Relaxed crystal structures

C (Immm), relaxed in HSE06+D3:
{"group": "Immm", "cell": {"a": 8.973, "b": 9.07, "c": 15.162}, "sites": [["C", "8l", 0, 0.0867, 0.0522], ["C", "8m", 0.423, 0, 0.2745], ["C", "8n", 0.4123, 0.4123, 0], ["C", "16o", 0.0804, 0.2472, 0.1683], ["C", "16o", 0.1304, 0.1646, 0.0948], ["C", "16o", 0.1576, 0.3718, 0.1961], ["C", "16o", 0.1658, 0.1596, 0.4231], ["C", "16o", 0.213, 0.081, 0.3509], ["C", "16o", 0.2474, 0.2857, 0.4516]]}

GeSi3C4 (Pmn21), relaxed in HSE06+D3:
{"group": "Pmn2_1", "cell": {"a": 6.168, "b": 5.339, "c": 5.065}, "sites": [["Ge", "2a", 0, 0.8343, 0], ["Si", "2a", 0, 0.1707, 0.4991], ["Si", "4b", 0.2503, 0.3348, -0.0009], ["C", "2a", 0, 0.8362, 0.3887], ["C", "2a", 0, 0.1789, 0.8702], ["C", "4b", 0.2423, 0.338, 0.3701]]}

GeSi7C8 (P63mc), relaxed in HSE06+D3:
{"group": "P6_3mc", "cell": {"a": 6.137, "c": 10.047}, "sites": [["Ge", "2a", 0, 0, 0], ["Si", "6c", 0.5003, 0.4997, -0.0012], ["Si", "2b", "1/3", "2/3", 0.7486], ["Si", "6c", 0.1679, 0.8321, 0.2495], ["C", "2a", 0, 0, 0.1941], ["C", "6c", 0.5001, 0.4999, 0.1857], ["C", "2b", "1/3", "2/3", 0.9368], ["C", "6c", 0.1714, 0.8286, 0.4357]]}

Al3BC3 (P63/mmc), relaxed in HSE06+D3:
{"group": "P6_3/mmc", "cell": {"a": 3.381, "c": 15.662}, "sites": [["Al", "2b", 0, 0, 0.25], ["Al", "4f", "1/3", "2/3", 0.1223], ["B", "2a", 0, 0, 0], ["C", "4e", 0, 0, 0.0912], ["C", "2c", "1/3", "2/3", 0.25]]}

MgBeSiC2 (P3m1), relaxed in HSE06+D3:
{"group": "P3m1", "cell": {"a": 3.093, "c": 5.486}, "sites": [["Mg", "1a", 0, 0, 0], ["Si", "1b", "1/3", "2/3", 0.5858], ["Be", "1c", "2/3", "1/3", 0.3053], ["C", "1b", "1/3", "2/3", 0.2505], ["C", "1c", "2/3", "1/3", 0.6988]]}

SnSi35C36 (P3m1), relaxed in HSE06+D3:
{"group": "P3m1", "cell": {"a": 9.185, "c": 10.041}, "sites": [["Sn", "1a", 0, 0, 0.0019], ["Si", "1b", "1/3", "2/3", -0.0003], ["Si", "1c", "2/3", "1/3", -0.0002], ["Si", "6e", 0.3358, -0.0012, -0.0004], ["Si", "3d", 0.1123, 0.8877, 0.2554], ["Si", "3d", 0.4444, 0.5556, 0.2498], ["Si", "3d", 0.7778, 0.2222, 0.2497], ["Si", "1a", 0, 0, 0.5016], ["Si", "1b", "1/3", "2/3", 0.5], ["Si", "1c", "2/3", "1/3", 0.4998], ["Si", "6e", 0.3347, 0.0004, 0.5004], ["Si", "3d", 0.1131, 0.8869, 0.747], ["Si", "3d", 0.4446, 0.5554, 0.7502], ["Si", "3d", 0.7777, 0.2223, 0.75], ["C", "1a", 0, 0, 0.2088], ["C", "1b", "1/3", "2/3", 0.1877], ["C", "1c", "2/3", "1/3", 0.1876], ["C", "6e", 0.3327, -0.0003, 0.1881], ["C", "3d", 0.1121, 0.8879, 0.4419], ["C", "3d", 0.4443, 0.5557, 0.4375], ["C", "3d", 0.7777, 0.2223, 0.4375], ["C", "1a", 0, 0, 0.6905], ["C", "1b", "1/3", "2/3", 0.6882], ["C", "1c", "2/3", "1/3", 0.688], ["C", "6e", 0.3351, 0.0009, 0.687], ["C", "3d", 0.1218, 0.8782, 0.9315], ["C", "3d", 0.4444, 0.5556, 0.9379], ["C", "3d", 0.7781, 0.2219, 0.9382]]}

SiC (P63mc), relaxed in HSE06+D3:
{"group": "P6_3mc", "cell": {"a": 3.05, "c": 29.971}, "sites": [["Si", "2a", 0, 0, 0], ["Si", "2b", "1/3", "2/3", 0.0833], ["Si", "2a", 0, 0, 0.1667], ["Si", "2b", "1/3", "2/3", 0.25], ["Si", "2a", 0, 0, 0.3334], ["Si", "2b", "1/3", "2/3", 0.4168], ["C", "2a", 0, 0, 0.0625], ["C", "2b", "1/3", "2/3", 0.146], ["C", "2a", 0, 0, 0.2293], ["C", "2b", "1/3", "2/3", 0.3127], ["C", "2a", 0, 0, 0.3961], ["C", "2b", "1/3", "2/3", 0.4795]]}

GeSi8C9 (P3m1), relaxed in HSE06+D3:
{"group": "P3m1", "cell": {"a": 3.067, "c": 22.592}, "sites": [["Si", "1a", 0, 0, 0], ["C", "1a", 0, 0, 0.0823], ["Ge", "1b", "1/3", "2/3", 0.1133], ["C", "1b", "1/3", "2/3", 0.2006], ["Si", "1a", 0, 0, 0.2276], ["C", "1a", 0, 0, 0.3108], ["Si", "1b", "1/3", "2/3", 0.3379], ["C", "1b", "1/3", "2/3", 0.4208], ["Si", "1c", "2/3", "1/3", 0.4483], ["C", "1c", "2/3", "1/3", 0.5314], ["Si", "1b", "1/3", "2/3", 0.5587], ["C", "1b", "1/3", "2/3", 0.6419], ["Si", "1c", "2/3", "1/3", 0.669], ["C", "1c", "2/3", "1/3", 0.7519], ["Si", "1a", 0, 0, 0.7794], ["C", "1a", 0, 0, 0.8625], ["Si", "1c", "2/3", "1/3", 0.8899], ["C", "1c", "2/3", "1/3", 0.973]]}

GeSi11C12 (P31m), relaxed in HSE06+D3:
{"group": "P31m", "cell": {"a": 5.303, "c": 20.062}, "sites": [["Si", "3c", 0.3317, 0, 0], ["C", "3c", 0.3226, 0, 0.0929], ["Ge", "2b", "1/3", "2/3", 0.1266], ["Si", "1a", 0, 0, 0.1261], ["C", "2b", "1/3", "2/3", 0.2244], ["C", "1a", 0, 0, 0.2209], ["Si", "3c", 0.3318, 0, 0.2538], ["C", "3c", 0.3323, 0, 0.3475], ["Si", "2b", "1/3", "2/3", 0.3782], ["Si", "1a", 0, 0, 0.3786], ["C", "2b", "1/3", "2/3", 0.4719], ["C", "1a", 0, 0, 0.4722], ["Si", "3c", 0.3334, 0, 0.5026], ["C", "3c", 0.3334, 0, 0.596], ["Si", "3c", 0.6667, 0, 0.6269], ["C", "3c", 0.6666, 0, 0.7206], ["Si", "3c", 0.3333, 0, 0.7514], ["C", "3c", 0.3331, 0, 0.845], ["Si", "3c", 0.6663, 0, 0.8759], ["C", "3c", 0.6657, 0, 0.9695]]}

GeSi15C16 (Pm), relaxed in HSE06+D3:
{"group": "Pm", "cell": {"a": 5.298, "b": 3.059, "c": 20.043, "beta": 90}, "sites": [["Si", "1a", 0.335, 0, 0], ["Si", "1b", 0.8323, 0.5, -0.0005], ["C", "1a", 0.3423, 0, 0.0938], ["C", "1b", 0.8246, 0.5, 0.0926], ["Ge", "1a", -0.0006, 0, 0.1266], ["Si", "1b", 0.5009, 0.5, 0.1258], ["C", "1a", -0.0001, 0, 0.2241], ["C", "1b", 0.5003, 0.5, 0.2204], ["Si", "1a", 0.3349, 0, 0.2522], ["Si", "1b", 0.8319, 0.5, 0.2532], ["C", "1a", 0.3345, 0, 0.3459], ["C", "1b", 0.8325, 0.5, 0.3465], ["Si", "1a", 0.6667, 0, 0.3775], ["Si", "1b", 0.167, 0.5, 0.3769], ["C", "1a", 0.6668, 0, 0.4711], ["C", "1b", 0.167, 0.5, 0.4707], ["Si", "1a", 0.3335, 0, 0.5018], ["Si", "1b", 0.8336, 0.5, 0.5018], ["C", "1a", 0.3335, 0, 0.5955], ["C", "1b", 0.8336, 0.5, 0.5955], ["Si", "1a", 0.6669, 0, 0.6264], ["Si", "1b", 0.1669, 0.5, 0.6264], ["C", "1a", 0.667, 0, 0.7202], ["C", "1b", 0.1669, 0.5, 0.7201], ["Si", "1a", 0.3335, 0, 0.7507], ["Si", "1b", 0.8337, 0.5, 0.7508], ["C", "1a", 0.3335, 0, 0.8441], ["C", "1b", 0.8338, 0.5, 0.8444], ["Si", "1a", 0.0006, 0, 0.8754], ["Si", "1b", 0.5, 0.5, 0.8751], ["C", "1a", 0.0008, 0, 0.9693], ["C", "1b", 0.4998, 0.5, 0.9686]]}

GeSi15C16 (Pm), relaxed in r2SCAN+rVV10:
{"group": "Pm", "cell": {"a": 5.339, "b": 3.082, "c": 20.221, "beta": 90}, "sites": [["Si", "1a", 0.335, 0, 0], ["Si", "1b", 0.8323, 0.5, -0.0004], ["C", "1a", 0.3426, 0, 0.0938], ["C", "1b", 0.8245, 0.5, 0.0926], ["Ge", "1a", -0.0005, 0, 0.1265], ["Si", "1b", 0.5008, 0.5, 0.1259], ["C", "1a", -0.0001, 0, 0.2239], ["C", "1b", 0.5002, 0.5, 0.2204], ["Si", "1a", 0.3347, 0, 0.2525], ["Si", "1b", 0.8322, 0.5, 0.2533], ["C", "1a", 0.3343, 0, 0.3464], ["C", "1b", 0.8327, 0.5, 0.3468], ["Si", "1a", 0.0002, 0, 0.3772], ["Si", "1b", 0.5001, 0.5, 0.3774], ["C", "1a", 0.0003, 0, 0.4706], ["C", "1b", 0.5, 0.5, 0.4708], ["Si", "1a", 0.6669, 0, 0.5017], ["Si", "1b", 0.1668, 0.5, 0.5018], ["C", "1a", 0.6669, 0, 0.5954], ["C", "1b", 0.1668, 0.5, 0.5954], ["Si", "1a", 0.0002, 0, 0.6264], ["Si", "1b", 0.5002, 0.5, 0.6264], ["C", "1a", 0.0002, 0, 0.72], ["C", "1b", 0.5002, 0.5, 0.7201], ["Si", "1a", 0.667, 0, 0.7511], ["Si", "1b", 0.1668, 0.5, 0.7511], ["C", "1a", 0.6671, 0, 0.8447], ["C", "1b", 0.1667, 0.5, 0.8447], ["Si", "1a", 0.0005, 0, 0.8756], ["Si", "1b", 0.5, 0.5, 0.8753], ["C", "1a", 0.0007, 0, 0.9692], ["C", "1b", 0.4999, 0.5, 0.9685]]}

GeSi8C9 (P31m), relaxed in r2SCAN+rVV10:
{"group": "P31m", "cell": {"a": 5.352, "c": 15.193}, "sites": [["Si", "3c", 0.3318, 0, 0], ["C", "3c", 0.3225, 0, 0.1236], ["Ge", "2b", "1/3", "2/3", 0.1684], ["Si", "1a", 0, 0, 0.1678], ["C", "2b", "1/3", "2/3", 0.2986], ["C", "1a", 0, 0, 0.2939], ["Si", "3c", 0.3319, 0, 0.3377], ["C", "3c", 0.3324, 0, 0.4624], ["Si", "2b", "1/3", "2/3", 0.5034], ["Si", "1a", 0, 0, 0.504], ["C", "2b", "1/3", "2/3", 0.6282], ["C", "1a", 0, 0, 0.6285], ["Si", "3c", 0.3333, 0, 0.6691], ["C", "3c", 0.3332, 0, 0.7934], ["Si", "3c", 0.6663, 0, 0.8347], ["C", "3c", 0.6658, 0, 0.9594]]}

GeSi11C12 (Pm), relaxed in r2SCAN+rVV10:
{"group": "Pm", "cell": {"a": 5.344, "b": 3.086, "c": 15.178, "beta": 90.01}, "sites": [["Si", "1a", 0.335, 0, 0], ["Si", "1b", 0.8324, 0.5, -0.0005], ["C", "1a", 0.3426, 0, 0.1248], ["C", "1b", 0.8245, 0.5, 0.1233], ["Ge", "1a", -0.0005, 0, 0.1685], ["Si", "1b", 0.5009, 0.5, 0.1676], ["C", "1a", -0.0001, 0, 0.2984], ["C", "1b", 0.5003, 0.5, 0.2935], ["Si", "1a", 0.3349, 0, 0.3359], ["Si", "1b", 0.8321, 0.5, 0.3371], ["C", "1a", 0.3345, 0, 0.4606], ["C", "1b", 0.8326, 0.5, 0.4614], ["Si", "1a", 0.6668, 0, 0.5027], ["Si", "1b", 0.167, 0.5, 0.5019], ["C", "1a", 0.6669, 0, 0.6274], ["C", "1b", 0.1669, 0.5, 0.6269], ["Si", "1a", 0.3334, 0, 0.6679], ["Si", "1b", 0.8338, 0.5, 0.6681], ["C", "1a", 0.3334, 0, 0.7922], ["C", "1b", 0.8339, 0.5, 0.7926], ["Si", "1a", 0.0006, 0, 0.8341], ["Si", "1b", 0.5, 0.5, 0.8335], ["C", "1a", 0.0008, 0, 0.9591], ["C", "1b", 0.4999, 0.5, 0.9581]]}

GeSi11C12 (Pm), relaxed in HSE06+D3:
{"group": "Pm", "cell": {"a": 5.303, "b": 3.062, "c": 15.045, "beta": 90}, "sites": [["Si", "1a", 0.335, 0, 0], ["Si", "1b", 0.8323, 0.5, -0.0006], ["C", "1a", 0.3423, 0, 0.125], ["C", "1b", 0.8246, 0.5, 0.1234], ["Ge", "1a", -0.0006, 0, 0.1686], ["Si", "1b", 0.5008, 0.5, 0.1676], ["C", "1a", -0.0001, 0, 0.2985], ["C", "1b", 0.5003, 0.5, 0.2935], ["Si", "1a", 0.3349, 0, 0.336], ["Si", "1b", 0.832, 0.5, 0.3372], ["C", "1a", 0.3345, 0, 0.4607], ["C", "1b", 0.8325, 0.5, 0.4616], ["Si", "1a", 0.6667, 0, 0.5029], ["Si", "1b", 0.167, 0.5, 0.502], ["C", "1a", 0.6669, 0, 0.6276], ["C", "1b", 0.1669, 0.5, 0.627], ["Si", "1a", 0.3333, 0, 0.6679], ["Si", "1b", 0.8338, 0.5, 0.6682], ["C", "1a", 0.3333, 0, 0.7924], ["C", "1b", 0.8339, 0.5, 0.7928], ["Si", "1a", 0.0006, 0, 0.8342], ["Si", "1b", 0.4999, 0.5, 0.8336], ["C", "1a", 0.0008, 0, 0.9592], ["C", "1b", 0.4998, 0.5, 0.9582]]}

GeSi11C12 (P3m1), relaxed in HSE06+D3:
{"group": "P3m1", "cell": {"a": 6.124, "c": 15.045}, "sites": [["Ge", "1c", "2/3", "1/3", 0.0008], ["Si", "3d", 0.1678, 0.8322, -0.0007], ["C", "1c", "2/3", "1/3", 0.1306], ["C", "3d", 0.1712, 0.8288, 0.1243], ["Ge", "1a", 0, 0, 0.1681], ["Si", "3d", 0.4989, 0.5011, 0.1683], ["C", "1a", 0, 0, 0.2979], ["C", "3d", 0.4995, 0.5005, 0.2936], ["Si", "1c", "2/3", "1/3", 0.3341], ["Si", "3d", 0.1673, 0.8327, 0.3358], ["C", "1c", "2/3", "1/3", 0.459], ["C", "3d", 0.1671, 0.8329, 0.4602], ["Si", "1b", "1/3", "2/3", 0.5018], ["Si", "3d", 0.8332, 0.1668, 0.501], ["C", "1b", "1/3", "2/3", 0.6265], ["C", "3d", 0.8332, 0.1668, 0.6259], ["Si", "1c", "2/3", "1/3", 0.667], ["Si", "3d", 0.1664, 0.8336, 0.6667], ["C", "1c", "2/3", "1/3", 0.7918], ["C", "3d", 0.1663, 0.8337, 0.7912], ["Si", "1a", 0, 0, 0.8334], ["Si", "3d", 0.4995, 0.5005, 0.8323], ["C", "1a", 0, 0, 0.9591], ["C", "3d", 0.4959, 0.5041, 0.9566]]}
